Relaxed structures: amorphous Hf32La30Zr28Nb10 oxide

A learned potential made each cell by melting and quenching, and DFT then relaxed it at 0 K.

A cell of the glass, with its volume free (Hf11La11Nb3O66Zr10), relaxed in r2SCAN+rVV10:
101
Lattice="11.2895 0 0 0 11.2895 0 0 0 11.2895" pbc="T T T"
La 2.709 4.363 0.425
O 9.646 7.333 0.447
O 2.694 10.573 0.404
O 8.015 4.217 0.707
O 7.664 9.656 1.013
Hf 4.53 11.123 1.036
O 8.938 1.66 1.143
O 3.243 6.698 1.123
O 6.396 6.942 1.187
O 5.045 4.651 1.292
O 0.979 8.195 1.514
O 5.008 9.233 1.612
O 6.087 1.015 1.761
La 0.185 1.208 1.761
O 1.305 5.214 2.062
Hf 7.819 0.053 2.234
O 9.79 10.586 2.175
Zr 8.76 3.262 2.42
Hf 4.828 6.381 2.392
La 8.376 7.788 2.427
Nb 1.783 6.97 2.547
O 10.65 3.189 2.866
O 3.884 0.111 3.046
O 2.228 2.275 2.962
La 4.863 2.719 3.165
O 7.044 3.762 3.493
O 9.024 5.746 3.604
O 3.414 7.488 3.577
O 0.88 11.04 3.615
O 8.47 1.44 3.708
O 3.87 4.973 3.651
O 7.33 10.115 3.759
O 6.228 6.788 3.891
O 0.658 6.706 4.128
La 5.06 9.586 4.193
La 1.169 3.976 4.325
Zr 2.398 0.752 4.362
O 9.521 8.251 4.399
La 10.131 10.454 4.509
Hf 7.394 5.275 4.774
O 5.828 1.491 4.88
Nb 10.336 6.669 5.154
O 3.468 2.371 5.391
Zr 4.001 6.092 5.423
O 0.734 1.797 5.502
Hf 7.705 1.751 5.587
O 10.653 4.824 5.675
O 5.666 4.937 5.809
O 3.719 11.088 5.754
O 4.255 8.055 5.914
O 8.16 3.63 6.027
O 2.264 5.387 6.095
O 9.233 0.64 6.217
O 8.593 6.205 6.225
Nb 4.62 1.345 6.539
O 10.931 7.665 6.656
O 0.157 10.472 6.779
O 6.547 0.883 7.132
Zr 11.043 1.153 7.054
O 5.039 3.087 7.529
Hf 9.526 4.629 7.451
O 6.339 6.89 7.488
O 4.15 5.911 7.745
O 6.043 9.547 7.769
Hf 5.964 4.878 7.876
Zr 4.718 8.066 7.896
Hf 0.777 8.931 7.905
La 8.217 7.93 7.991
O 0.329 4.841 8.063
O 2.352 7.695 8.105
O 10.104 2.741 8.155
Hf 2.179 5.634 8.152
O 3.951 0.92 8.36
O 1.064 1.479 8.58
O 7.76 4.305 8.619
O 9.532 6.222 8.742
Zr 6.77 11.126 9.001
O 1.927 10.103 9.093
O 2.626 3.877 9.238
O 8.691 0.344 9.426
Zr 0.56 3.286 9.403
Hf 4.593 2.493 9.482
O 11.041 8.361 9.508
O 7.719 9.327 9.746
O 6.382 1.767 9.809
O 5.266 4.442 9.85
O 6.997 6.856 10.046
O 4.538 8.092 9.968
Zr 2.009 0.511 10.207
La 8.565 2.531 10.176
O 1.424 6.09 10.244
Hf 10.637 6.313 10.368
O 10.443 4.285 10.522
O 5.549 10.575 10.604
La 2.4 8.397 10.8
O 0.196 0.079 10.984
La 9.735 9.881 10.994
O 3.75 1.652 11.131
Zr 6.251 8.618 11.062
O 1.232 2.493 11.162
Zr 6.576 5.304 11.184

A cell of the glass, with its volume free (Hf11La10Nb4O65Zr9), relaxed in r2SCAN+rVV10:
99
Lattice="10.9403 0 0 0 10.9403 0 0 0 10.9403" pbc="T T T"
O 9.408 4.795 0.001
O 5.855 10.297 0.012
O 5.207 7.75 0.159
O 8.379 7.316 0.259
O 0.589 3.112 0.53
O 8.251 9.973 0.559
O 6.076 5.269 0.798
O 9.513 1.62 1.09
Zr 3.284 1.904 1.13
O 4.047 3.771 1.168
La 7.057 0.975 1.306
Hf 4.187 5.899 1.413
O 2.044 5.98 1.525
Hf 4.707 9.308 1.53
O 10.906 9.231 1.749
O 1.585 0.966 1.922
La 8.119 5.42 1.863
O 4.629 0.735 2.084
Nb 0.059 2.287 2.182
Zr 8.996 9.18 2.204
O 4.846 7.479 2.616
O 9.553 3.531 2.925
O 1.316 3.597 2.967
O 6.12 9.793 3.002
O 8.494 0.064 3.102
O 6.742 3.692 3.116
O 7.961 7.534 3.138
O 3.409 9.667 3.075
O 10.301 6.273 3.209
Nb 1.138 5.666 3.269
O 3.695 5.221 3.376
O 1.781 7.343 3.798
La 1.273 9.698 3.787
O 0.063 1.228 3.954
Hf 6.183 8.011 4.088
Zr 4.563 0.153 4.191
O 4.151 2.266 4.161
O 9.822 9.128 4.209
Hf 5.066 4.083 4.301
Zr 8.275 3.584 4.498
O 5.747 6.151 4.784
Hf 9.431 0.277 4.878
Hf 9.286 7.318 4.931
La 2.027 2.605 5.109
O 1.256 5.038 5.077
O 2.727 0.204 5.252
O 8.753 5.341 5.316
La 3.351 6.855 5.442
O 5.057 8.95 5.514
O 5.944 0.46 5.601
O 9.036 2.21 5.65
O 6.58 3.71 5.729
O 7.555 8.044 5.802
O 3.992 4.474 6.039
O 10.821 10.426 6.132
O 1.894 8.602 6.294
O 10.446 7.098 6.503
O 8.239 10.857 6.529
Zr 6.452 9.821 6.922
La 10.726 4.707 6.984
La 6.594 5.838 6.996
Hf 1.938 10.578 7.043
O 1.936 3.422 7.278
O 0.683 1.307 7.354
La 6.941 2.165 7.402
O 1.823 5.935 7.769
O 4.362 6.612 7.752
Zr 0.908 7.784 7.883
O 3.092 1.116 8.005
Hf 3.468 4.655 7.997
Zr 9.775 10.936 8.018
O 5.812 0.407 8.188
O 8.459 4.742 8.287
O 3.123 9.56 8.393
O 5.446 4.021 8.495
O 0.398 9.664 8.526
O 8.813 1.707 8.642
O 5.555 8.949 8.709
O 8.289 9.632 8.732
Nb 1.553 2.122 8.923
O 7.286 7.024 8.928
O 0.079 3.569 9.015
O 10.446 6.611 9.06
Hf 4.305 0.011 9.462
Hf 3.935 7.774 9.459
O 2.772 3.526 9.611
Nb 8.783 6.085 9.62
O 0.008 1.024 9.755
O 1.842 7.695 9.782
Hf 7.138 8.809 10.149
O 3.725 5.789 10.221
Zr 9.568 2.681 10.273
O 2.51 0.987 10.364
La 1.261 5.319 10.432
Zr 5.509 3.712 10.511
O 4.88 1.776 10.618
O 7.387 2.932 10.735
La 1.095 9.991 10.823
O 3.398 9.578 10.938

A cell of the glass, with its volume free (Hf11La10Nb4O67Zr10), relaxed in r2SCAN+rVV10:
102
Lattice="11.2695 0 0 0 11.2695 0 0 0 11.2695" pbc="T T T"
O 2.943 7.858 0.125
O 7.389 7.669 0.243
O 10.969 3.708 0.291
O 3.696 11.268 0.372
Hf 9.565 7.929 0.534
O 8.55 2.827 0.572
O 4.158 4.074 0.73
O 8.675 9.817 0.8
Hf 10.532 1.92 1.136
Hf 9.261 4.663 1.144
O 7.205 4.969 1.174
La 6.126 2.758 1.333
O 2.193 5.546 1.332
O 1.234 1.759 1.375
Hf 1.423 7.416 1.425
La 4.385 9.244 1.502
O 4.948 6.682 1.625
O 10.989 8.558 1.933
O 6.388 0.565 2.133
Hf 6.868 6.761 2.08
O 9.078 6.692 2.164
O 9.251 1.077 2.527
Zr 7.942 10.738 2.525
Zr 3.353 4.445 2.695
O 2.674 8.347 2.72
O 6.628 8.822 2.666
O 10.169 3.854 2.831
O 4.3 2.665 3.069
O 0.621 6.54 3.312
La 2.258 1.292 3.382
O 7.265 3.003 3.461
O 1.7 3.739 3.596
Zr 10.321 7.942 3.763
O 1.274 10.522 3.762
O 9.707 10.012 3.898
Zr 9.074 2.466 4.144
O 3.972 5.496 4.217
O 6.753 6.574 4.17
Hf 0.15 4.826 4.346
O 4.072 11.088 4.317
O 11.05 1.371 4.439
O 7.103 10.648 4.416
La 5.876 1.525 4.67
Hf 6.438 8.736 4.725
O 9.804 6.27 4.843
La 2.53 7.444 4.822
Nb 11.149 10.843 4.858
O 0.264 8.628 5.255
O 4.798 7.814 5.359
O 8.218 1.417 5.539
O 9.966 3.823 5.486
Zr 5.433 5.74 5.647
O 8.232 8.483 5.615
O 1.178 5.576 5.941
O 1.834 0.394 6.161
Hf 3.775 10.681 6.234
O 5.592 3.742 6.305
O 5.675 9.958 6.404
O 1.013 3.025 6.543
Hf 8.776 6.745 6.463
O 4.096 1.425 6.673
O 2.631 9.031 6.661
La 8.002 10.691 6.813
O 10.643 10.654 6.849
O 3.89 6.16 7.033
O 6.867 6.313 7.022
Nb 2.212 1.888 7.319
Zr 10.472 3.69 7.42
Zr 0.674 8.857 7.383
O 10.217 7.673 7.502
O 6.527 1.406 7.758
Zr 2.234 5.339 7.786
O 3.272 3.46 7.886
Nb 5.34 2.804 7.983
O 9.264 5.311 7.978
O 9.861 1.992 8.146
La 4.754 8.271 8.22
O 1.314 7.141 8.363
O 7.037 8.668 8.515
O 3.914 10.611 8.485
O 0.398 4.634 8.768
Hf 10.808 0.188 8.932
O 1.314 1.455 8.912
O 0.618 9.849 9.081
O 8.803 10.874 9.056
O 6.49 3.727 9.166
Zr 10.722 6.572 9.259
O 4.433 1.91 9.612
La 7.299 6.064 9.567
La 8.109 1.892 9.711
O 2.706 5.197 9.811
O 5.136 6.567 9.788
O 9.292 8.154 9.834
Nb 4.658 0.046 10.091
Zr 7.508 9.545 10.228
O 6.592 0.336 10.476
O 5.377 9.444 10.494
O 10.365 0.935 10.735
La 1.867 3.273 10.751
O 9.361 5.762 10.762
O 0.147 7.168 11.092
Hf 3.867 6.053 11.211

A cell of the glass, with its volume free (Hf11La11Nb3O66Zr10), relaxed in r2SCAN+rVV10:
101
Lattice="11.237 0 0 0 11.237 0 0 0 11.237" pbc="T T T"
Hf 4.619 2.025 0.254
La 4.142 5.332 0.303
Hf 0.619 9.672 0.37
La 8.079 3.488 0.566
La 8.42 8.169 0.571
La 0.376 5.79 0.713
O 3.667 7.644 0.801
O 5.712 3.573 1.091
O 8.581 1.226 1.449
Zr 1.31 1.782 1.391
O 9.604 10.103 1.422
O 0.348 8.065 1.459
O 4.486 9.856 1.528
O 2.904 3.54 1.756
O 7.019 6.706 1.816
O 1.27 10.91 1.917
O 0.137 3.385 1.953
Hf 5.341 7.915 1.974
O 4.558 1.284 2.116
O 6.947 9.706 2.508
O 4.518 6.124 2.662
O 9.645 6.757 2.715
O 8.157 4.075 2.765
O 1.394 5.927 3.029
Hf 8.497 10.995 2.991
Hf 5.198 10.878 3.087
O 1.684 1.724 3.434
La 5.303 3.385 3.418
Zr 1.771 3.97 3.42
Hf 7.928 5.96 3.438
O 6.764 0.957 3.536
Zr 0.001 7.861 3.487
O 10.193 0.702 3.789
O 4.803 8.62 3.811
O 1.761 8.952 3.84
Nb 1.718 10.932 3.81
La 9.745 2.961 4.147
O 10.062 9.292 4.27
O 3.454 11.009 4.254
La 3.284 6.831 4.429
O 6.361 5.172 4.633
O 7.324 7.681 4.552
O 3.305 4.32 4.668
O 0.473 3.928 5.126
O 8.185 10.921 5.188
O 9.063 5.27 5.262
O 0.199 6.983 5.302
O 4.922 2.048 5.408
O 7.698 2.762 5.411
O 5.531 10.555 5.413
Nb 6.014 8.717 5.495
O 1.038 11.007 5.569
Hf 6.669 1.062 5.691
Zr 10.172 11.012 5.714
La 9.097 7.791 6.133
Hf 7.328 4.568 6.253
O 4.624 7.845 6.376
O 9.934 1.591 6.539
Hf 0.22 5.399 6.484
La 3.433 3.131 6.84
La 3.01 10.132 6.913
O 7.111 8.878 6.995
O 9.98 9.639 7.188
O 5.518 4.157 7.271
O 2.046 5.36 7.273
O 7.686 6.207 7.416
O 1.812 8.26 7.657
O 6.457 1.164 7.797
O 10.531 6.92 7.88
O 3.272 0.963 8.004
O 10.509 4.486 8.014
O 8.146 3.664 8.098
Zr 10.053 2.563 8.26
O 1.02 10.637 8.272
Hf 0.03 8.874 8.546
O 0.774 2.328 8.622
La 6.219 7.543 8.772
O 5.091 9.807 8.819
Hf 6.23 3.457 9.012
Zr 8.996 5.667 9.013
Zr 2.182 6.648 8.951
Nb 6.199 0.071 9.344
Zr 1.801 0.851 9.393
O 3.976 7.203 9.492
O 8.449 7.489 9.651
O 4.393 3.442 9.845
O 9.285 2.014 10.029
O 6.888 5.051 9.967
O 0.812 7.713 10.115
O 7.744 10.606 10.056
O 10.366 9.736 10.225
O 6.488 1.892 10.352
O 2.048 5.31 10.483
O 2.282 10.08 10.551
O 4.839 0.124 10.71
O 9.608 5.173 10.888
Zr 4.134 9.262 10.851
Zr 9.377 0.282 11.064
O 0.193 0.69 11.146
O 2.632 1.692 11.113
O 6.072 8.354 11.156

A cell of the glass, with its volume free (Hf11La10Nb4O65Zr9), relaxed in r2SCAN+rVV10:
99
Lattice="10.983 0 0 0 10.983 0 0 0 10.983" pbc="T T T"
O 4.126 3.635 0.06
Hf 10.295 10.338 0.066
Hf 8.165 4.693 0.365
O 8.809 6.58 0.363
O 1.255 10.626 0.599
O 6.271 0.486 0.844
O 0.284 5.327 0.83
O 6.282 5.1 0.926
Hf 4.929 1.979 0.992
Zr 8.177 1.423 1.214
La 2.639 5.445 1.222
Hf 10.585 7.288 1.225
La 6.56 9.214 1.267
O 4.207 9.491 1.261
O 3.21 1.205 1.451
O 9.202 3.352 1.523
O 1.091 2.949 1.617
O 1.665 7.635 1.558
O 10.141 0.668 1.794
O 9.403 9.011 1.781
Hf 1.223 0.973 2.173
O 6.295 2.547 2.464
O 4.045 6.747 2.538
Zr 3.064 8.559 2.684
O 7.729 0.135 2.858
O 2.18 10.42 3.056
La 5.353 4.928 3.232
O 10.644 6.682 3.151
La 10.822 4.327 3.257
O 2.918 4.064 3.44
O 7.195 8.524 3.442
Nb 8.837 9.732 3.661
O 0.815 1.601 4.091
O 7.456 5.351 4.062
O 10.641 9.373 4.057
O 1.975 8.236 4.459
O 4.504 8.845 4.627
La 6.973 1.734 4.747
O 9.074 3.221 4.805
O 9.011 0.361 5.029
Hf 0.094 7.506 4.994
O 3.767 0.877 5.121
Zr 2.85 2.981 5.139
O 5.03 3.36 5.109
La 1.459 10.526 5.215
O 0.793 3.752 5.339
O 10.018 5.824 5.412
O 4.894 6.306 5.406
Zr 6.441 8.153 5.391
O 8.581 8.74 5.444
Hf 10.542 2.13 5.671
Nb 8.331 5.084 5.698
O 6.428 10.318 5.656
O 1.552 6.341 5.802
Zr 3.259 7.503 5.936
Nb 4.549 10.485 6.169
O 7.301 6.535 6.484
O 7.197 3.66 6.618
O 10.804 0.404 6.723
O 10.971 8.756 6.73
O 2.911 9.586 6.704
O 1.755 1.891 6.823
O 3.279 4.167 6.812
Zr 5.284 4.675 6.758
Zr 9.162 10.169 6.908
O 5.097 8.485 7.163
La 0.726 4.884 7.484
O 4.949 0.586 7.593
O 10.24 2.776 7.609
O 9.119 4.972 7.561
O 8.17 1.169 7.771
O 2.661 7.274 7.923
O 8.064 9.213 8.233
O 5.156 6.146 8.283
Hf 0.442 1.212 8.504
Hf 8.33 3.229 8.455
O 5.413 3.555 8.507
La 3.458 2.316 8.59
O 10.974 6.797 8.584
Zr 0.95 8.499 8.647
La 8.624 6.947 8.773
O 10.66 10.285 8.918
Nb 4.336 7.804 9.007
La 6.685 0.098 9.229
O 2.137 0.498 9.235
O 1.347 3.286 9.4
O 7.325 5.057 9.48
O 2.844 8.936 9.707
O 9.574 4.176 9.892
O 5.671 8.801 9.904
Zr 5.355 4.954 10.039
O 4.538 0.944 10.204
O 10.437 1.49 10.314
O 7.508 2.552 10.449
O 4.01 6.479 10.456
O 10.897 8.436 10.538
Hf 0.068 3.341 10.917
Hf 3.12 10.612 10.854
O 8.339 10.713 10.924

A cell of the glass, with its volume free (Hf11La11Nb3O66Zr10), relaxed in r2SCAN+rVV10:
101
Lattice="11.0497 0 0 0 11.0497 0 0 0 11.0497" pbc="T T T"
Zr 6.518 0.627 0.037
O 8.858 1.296 0.038
Zr 1.317 5.277 0.093
O 10.526 3.719 0.153
Hf 11.027 1.678 0.46
O 4.689 1.835 0.573
Zr 5.985 3.519 0.863
O 3.014 4.202 0.866
La 4.39 6.494 0.916
O 2.2 7.151 0.939
O 1.857 1.551 1.126
O 8.022 4.002 1.054
O 5.291 10.437 1.276
O 7.696 10.151 1.391
O 10.563 10.995 1.389
O 6.933 1.811 1.805
Hf 3.621 0.433 1.851
O 9.082 6.413 1.907
Hf 9.764 4.447 2.094
O 0.674 4.975 2.066
Zr 8.65 0.683 2.204
O 2.268 10.046 2.206
O 11.038 8.621 2.299
O 10.101 2.335 2.392
O 5.196 4.216 2.519
Zr 2.887 3.923 2.825
O 5.404 7.781 2.807
Hf 6.275 9.583 2.976
Zr 0.558 10.537 3.118
Nb 9.628 7.715 3.154
O 3.616 1.891 3.302
O 3.225 5.83 3.287
La 2.709 8.078 3.535
O 8.137 8.743 3.494
O 7.244 0.302 3.772
O 4.492 10.418 3.765
O 9.794 0.234 3.958
La 5.984 2.44 4.125
O 9.739 4.214 4.106
O 1.404 3.325 4.203
Zr 10.557 2.216 4.498
O 1.249 0.889 4.645
O 7.005 4.453 4.718
La 5.189 5.921 4.743
O 10.171 7 4.675
O 0.716 9.398 4.717
O 4.032 3.762 4.969
O 8.468 2.105 5.144
La 0.595 5.324 5.437
O 1.878 7.185 5.403
O 6.616 9.668 5.383
Hf 2.769 2.257 5.506
O 4.248 8.167 5.488
Hf 8.332 0.025 5.566
Hf 4.662 10.186 5.792
Hf 8.49 4.036 5.984
O 4.637 1.266 6.137
O 10.574 3.178 6.268
O 6.794 6.83 6.324
Hf 0.9 10.459 6.411
O 2.861 9.957 6.575
O 10.206 0.475 6.659
O 1.993 3.666 6.813
O 9.548 5.495 6.786
O 8.755 9.346 6.812
Nb 7.051 8.498 7.003
Zr 2.738 7.846 7.083
O 7.293 0.731 7.171
O 1.805 1.212 7.213
O 4.106 6.044 7.28
O 6.998 3.658 7.378
O 0.734 8.896 7.642
O 1.464 6.13 7.694
O 5.39 9.302 7.679
Zr 5.878 2.004 7.945
Hf 0.428 2.521 7.958
Nb 2.872 4.869 8.207
La 10.17 7.159 8.246
O 4.276 3.352 8.397
O 9.567 2.564 8.634
La 6.28 5.643 8.59
O 7.581 7.74 8.652
La 9.193 0.004 8.901
O 3.116 8.436 9.08
O 5.047 0.598 9.225
O 1.45 3.687 9.335
O 8.457 5.392 9.53
O 0.469 1.069 9.646
Hf 4.648 9.535 9.658
La 3.006 1.73 9.925
O 6.784 2.493 9.925
O 3.073 5.663 9.857
O 7.105 10.226 9.856
O 9.835 9.065 9.968
Zr 8.678 3.557 10.119
O 0.232 6.661 10.233
O 5.559 8.028 10.591
O 5.789 5.094 10.749
La 1.2 8.854 10.804
O 3.174 10.526 10.764
La 7.963 8.203 10.967
